Relaxed structures: PbFAt

Sheets with different numbers of (001) layers were taken from layered PbFAt, stacked as in the bulk. Indices refer to the conventional cell of the ordered crystal (P4/nmm). Each sheet stands free in vacuum, and its atoms and in-plane lattice relaxed.

PbFAt (P4/nmm), relaxed in rev-vdW-DF2 (VASP):
{"group": "P4/nmm", "origin": 2, "cell": {"a": 4.247, "c": 9.351}, "sites": [["At", "2c", 0.25, 0.25, 0.3362], ["F", "2a", 0.25, 0.75, 0], ["Pb", "2c", 0.25, 0.25, 0.845]]}

A sheet of PbFAt (P4/nmm), 1 layer, relaxed in r2SCAN+rVV10 (VASP):
6
Lattice="4.211 0 0 0 4.211 0 0 0 19.2877" pbc="T T F"
At 2.106 0 6.484
Pb 0 2.106 8.203
F 0 0 9.644
F 2.106 2.106 9.644
Pb 2.106 0 11.085
At 0 2.106 12.803

A sheet of PbFAt (P4/nmm), 1 layer, relaxed in rev-vdW-DF2 (VASP):
6
Lattice="4.2205 0 0 0 4.2205 0 0 0 19.2877" pbc="T T F"
At 2.11 0 6.442
Pb 0 2.11 8.181
F 0 0 9.644
F 2.11 2.11 9.644
Pb 2.11 0 11.107
At 0 2.11 12.845

A sheet of PbFAt (P4/nmm), 2 layers, relaxed in r2SCAN+rVV10 (VASP):
12
Lattice="4.2195 0 0 0 4.2195 0 0 0 28.6392" pbc="T T F"
At 2.11 0 6.444
Pb 0 2.11 8.157
F 0 0 9.594
F 2.11 2.11 9.594
Pb 2.11 0 11.031
At 0 2.11 12.734
At 2.11 0 15.905
Pb 0 2.11 17.608
F 0 0 19.045
F 2.11 2.11 19.045
Pb 2.11 0 20.482
At 0 2.11 22.196

A sheet of PbFAt (P4/nmm), 2 layers, relaxed in rev-vdW-DF2 (VASP):
12
Lattice="4.2288 0 0 0 4.2288 0 0 0 28.6392" pbc="T T F"
At 2.114 0 6.405
Pb 0 2.114 8.129
F 0 0 9.588
F 2.114 2.114 9.588
Pb 2.114 0 11.048
At 0 2.114 12.761
At 2.114 0 15.878
Pb 0 2.114 17.591
F 0 0 19.051
F 2.114 2.114 19.051
Pb 2.114 0 20.51
At 0 2.114 22.235
